Relaxed surfaces of Cu4AlGa3Te8 (P-4)

Miller indices refer to the conventional cell with roughly a = 6.0 Å, c = 11.9 Å. A slab's termination, or an adsorbate's site, needn't be the most stable one. Unless it was free, the lattice is the bulk crystal's, which may come from another functional.

A (110) slab (3 Al, 12 Cu, 9 Ga and 24 Te atoms), relaxed in r2SCAN+rVV10 with the first 16 atoms held:
48
Lattice="8.4923 0 0 0 11.9517 0 0 0 24.9764" pbc="T T F"
Te 0.045 1.492 11.382
Cu 2.123 2.991 11.426
Ga 6.369 2.995 11.426
Te 4.297 7.469 11.376
Ga 2.123 8.957 11.426
Cu 6.369 8.961 11.426
Te 4.201 1.492 11.47
Te 8.441 7.469 11.476
Al 0 0 13.549
Cu 4.246 0 13.549
Te 2.073 4.483 13.498
Cu 0 5.976 13.549
Ga 4.246 5.976 13.549
Te 6.325 10.46 13.505
Te 6.419 4.483 13.6
Te 2.167 10.46 13.594
Te 8.428 1.363 6.859
Te 4.18 7.348 6.871
Te 4.252 1.387 7.097
Te 0.011 7.363 7.105
Ga 1.982 2.498 7.777
Cu 6.429 2.516 7.783
Cu 2.175 8.505 7.776
Ga 6.238 8.478 7.769
Cu 0.051 0.192 9.14
Cu 4.29 6.159 9.146
Te 6.303 4.513 9.28
Ga 0.028 5.943 9.31
Te 2.071 10.501 9.293
Al 4.283 11.932 9.3
Te 2.247 4.524 9.372
Te 6.492 10.507 9.366
Te 4.334 1.513 15.633
Te 0.187 7.539 15.593
Te 8.405 1.523 15.682
Ga 2.135 2.951 15.66
Te 4.212 7.51 15.687
Ga 6.441 8.917 15.66
Cu 6.389 3.166 15.824
Cu 2.265 9.243 15.896
Al 3.995 11.309 17.055
Cu 4.306 5.518 17.195
Ga 8.385 5.52 17.195
Cu 8.476 11.487 17.197
Te 6.291 10.34 17.846
Te 2.144 4.378 17.863
Te 6.327 4.377 18.085
Te 1.969 10.344 18.191

A (101) slab (2 Al, 8 Cu, 6 Ga and 16 Te atoms), relaxed in r2SCAN+rVV10 with the first 12 atoms held:
32
Lattice="6.005 0 0 0 13.3754 0 0 0 24.3842" pbc="T T F"
Te 4.432 0.636 10.484
Te 1.439 7.325 10.484
Ga 3.002 5.307 11.151
Ga 0 12.008 11.157
Te 1.501 3.272 11.888
Te 4.503 9.962 11.88
Cu 3.002 1.296 12.496
Cu 0 7.983 12.496
Te 4.566 5.976 13.168
Te 1.573 12.663 13.168
Cu 0 3.963 13.836
Cu 3.002 10.656 13.839
Te 4.027 8.518 7.437
Te 1.033 1.839 7.451
Cu 2.936 3.106 8.216
Cu 5.928 9.731 8.312
Cu 2.614 0.45 8.788
Cu 5.589 7.133 8.817
Te 4.563 4.706 9.095
Te 1.56 11.388 9.101
Ga 0.075 2.618 9.749
Al 3.079 9.302 9.728
Te 4.578 1.934 14.389
Te 1.578 8.615 14.393
Al 2.992 6.503 15.229
Ga 5.991 13.188 15.218
Ga 2.56 2.383 15.912
Ga 5.554 9.069 15.902
Te 1.322 4.622 15.99
Te 4.322 11.308 15.984
Te 1.479 0.505 17.222
Te 4.48 7.196 17.227

A (102) slab (3 Al, 12 Cu, 9 Ga and 24 Te atoms), relaxed in r2SCAN+rVV10 with the first 16 atoms held:
48
Lattice="6.005 0 0 0 16.9435 0 0 0 24.9503" pbc="T T F"
Te 4.566 2.057 11.419
Cu 0 4.174 11.417
Ga 0 8.415 11.422
Te 4.432 10.529 11.417
Ga 0 12.646 11.417
Te 4.504 14.814 11.366
Cu 0 16.879 11.415
Te 4.503 6.246 11.459
Al 3.002 2.046 13.535
Te 1.502 4.206 13.489
Cu 3.002 6.284 13.537
Te 1.573 8.4 13.536
Cu 3.002 10.518 13.535
Ga 3.002 14.749 13.53
Te 1.439 16.874 13.536
Te 1.501 12.584 13.584
Te 4.334 10.489 6.899
Te 4.355 6.318 6.959
Te 4.404 14.75 7.003
Te 4.396 2.081 7.068
Cu 5.518 4.237 7.736
Ga 5.53 12.512 7.748
Cu 5.484 8.428 7.757
Ga 5.597 16.882 7.827
Al 3.109 6.349 9.187
Cu 3.157 10.487 9.184
Cu 3.062 14.726 9.224
Ga 2.985 2.174 9.305
Te 1.447 4.264 9.322
Te 1.515 8.483 9.261
Te 1.597 12.608 9.313
Te 1.593 16.829 9.418
Te 4.595 10.581 15.536
Te 4.442 6.203 15.633
Ga 5.987 8.286 15.643
Te 4.539 1.94 15.677
Cu 0.06 12.69 15.728
Te 4.562 14.8 15.656
Ga 0.094 4.105 15.76
Cu 0.223 16.867 15.808
Ga 2.585 10.545 17.119
Al 2.417 14.923 17.128
Cu 2.522 2.038 17.194
Cu 2.535 6.245 17.24
Te 1.392 8.397 17.883
Te 1.376 4.149 17.971
Te 1.385 12.676 17.963
Te 1.334 -0.002 18.118

A (111) slab (3 Al, 12 Cu, 9 Ga and 24 Te atoms), relaxed in r2SCAN+rVV10 with the first 19 atoms held:
48
Lattice="8.4923 0 0 4.2462 12.6836 0 0 0 25.807" pbc="T T F"
Cu 6.369 11.948 10.673
Ga 10.615 11.952 10.675
Te 10.572 7.029 11.131
Te 6.413 6.999 11.215
Al 4.246 8.419 11.673
Cu 8.492 8.419 11.673
Te 4.297 3.501 12.125
Te 8.441 3.467 12.22
Ga 2.123 4.886 12.671
Cu 6.369 4.89 12.672
Te 6.319 12.66 13.125
Te 10.665 12.626 13.221
Ga 4.246 1.366 13.673
Cu 8.492 1.366 13.673
Te 8.537 9.128 14.131
Te 4.201 9.099 14.214
Ga 6.369 10.53 14.676
Cu 10.615 10.527 14.675
Te 6.325 5.607 15.132
Te 10.715 8.197 6.937
Te 6.367 8.162 7.145
Te 8.466 4.767 8.101
Cu 4.224 9.089 8.128
Te 4.044 4.699 8.179
Al 8.633 8.894 8.17
Cu 10.523 6.251 8.638
Ga 6.221 6.014 8.721
Te 2.128 1.237 9.03
Te 6.308 1.331 9.077
Cu 4.153 2.643 9.692
Ga 8.549 2.664 9.669
Te 4.305 10.555 10.143
Te 8.446 10.517 10.21
Te 2.24 5.645 15.198
Al 8.511 6.985 15.69
Cu 4.293 7.113 15.878
Ga 6.56 3.239 16.087
Cu 2.117 3.312 16.053
Te 8.644 1.823 16.26
Te 4.266 1.992 16.295
Cu 8.647 12.253 17.018
Te 6.423 11.171 17.206
Te 10.867 11.195 17.171
Cu 6.4 8.768 17.913
Ga 10.816 8.762 17.956
Te 8.559 7.463 18.247
Te 4.385 7.377 18.425
Ga 4.4 12.679 18.631

A (110) slab (6 Al, 24 Cu, 18 Ga and 48 Te atoms), relaxed in r2SCAN+rVV10 with the first 48 atoms held:
96
Lattice="8.4923 0 0 0 23.9033 0 0 0 27.0986" pbc="T T F"
Te 0.045 1.492 11.382
Cu 2.123 2.991 11.426
Ga 6.369 2.995 11.426
Te 4.297 7.469 11.376
Ga 2.123 8.957 11.426
Cu 6.369 8.961 11.426
Te 0.045 13.443 11.382
Cu 2.123 14.943 11.426
Ga 6.369 14.946 11.426
Te 4.297 19.42 11.376
Ga 2.123 20.909 11.426
Cu 6.369 20.912 11.426
Te 4.201 1.492 11.47
Te 8.441 7.469 11.476
Te 4.201 13.443 11.47
Te 8.441 19.42 11.476
Al 0 0 13.549
Cu 4.246 0 13.549
Te 2.073 4.483 13.498
Cu 0 5.976 13.549
Ga 4.246 5.976 13.549
Te 6.325 10.46 13.505
Al 0 11.952 13.549
Cu 4.246 11.952 13.549
Te 2.073 16.435 13.498
Cu 0 17.928 13.549
Ga 4.246 17.928 13.549
Te 6.325 22.412 13.505
Te 6.419 4.483 13.6
Te 2.167 10.46 13.594
Te 6.419 16.435 13.6
Te 2.167 22.412 13.594
Te 4.291 1.492 15.629
Te 0.051 7.469 15.622
Te 4.291 13.443 15.629
Te 0.051 19.42 15.622
Te 8.448 1.492 15.716
Ga 2.123 2.995 15.672
Cu 6.369 2.991 15.672
Te 4.195 7.469 15.722
Cu 2.123 8.961 15.672
Ga 6.369 8.957 15.672
Te 8.448 13.443 15.716
Ga 2.123 14.946 15.672
Cu 6.369 14.943 15.672
Te 4.195 19.42 15.722
Cu 2.123 20.912 15.672
Ga 6.369 20.909 15.672
Te 4.342 7.253 6.803
Te 8.435 1.288 7
Te 4.274 1.306 7.198
Te 0.209 7.347 7.153
Ga 2.021 2.405 7.818
Cu 6.424 2.465 7.839
Ga 6.385 8.303 7.806
Cu 2.418 8.342 7.938
Cu 4.305 6.167 9.133
Te 6.565 10.536 9.138
Te 2.212 16.146 9.099
Te 6.383 16.327 9.208
Te 6.474 22.237 9.235
Te 6.314 4.506 9.274
Ga 0.064 5.876 9.332
Te 2.475 10.457 9.305
Te 2.094 22.378 9.306
Cu 8.46 23.891 9.252
Te 2.285 4.502 9.385
Al 4.39 23.698 9.386
Ga 0.181 17.41 9.874
Cu 4.193 17.407 9.899
Cu 0.256 11.404 9.957
Al 4.621 10.944 10.885
Al 3.871 22.896 16.213
Cu 8.237 23.356 17.142
Cu 4.299 5.455 17.199
Ga 8.311 5.458 17.224
Al 4.103 11.747 17.713
Te 6.207 16.454 17.713
Te 6.398 10.427 17.793
Cu 0.033 11.94 17.846
Te 2.179 16.458 17.824
Ga 8.429 17.827 17.766
Te 6.017 22.408 17.793
Te 2.109 4.375 17.89
Te 2.018 10.286 17.863
Te 6.281 4.194 18
Cu 4.187 18.118 17.966
Te 1.928 22.488 17.96
Cu 6.074 20.294 19.16
Cu 2.069 14.416 19.259
Ga 6.471 14.356 19.281
Ga 2.107 20.254 19.292
Te 4.218 13.258 19.9
Te 8.284 19.299 19.946
Te 0.058 13.24 20.098
Te 4.151 19.205 20.295
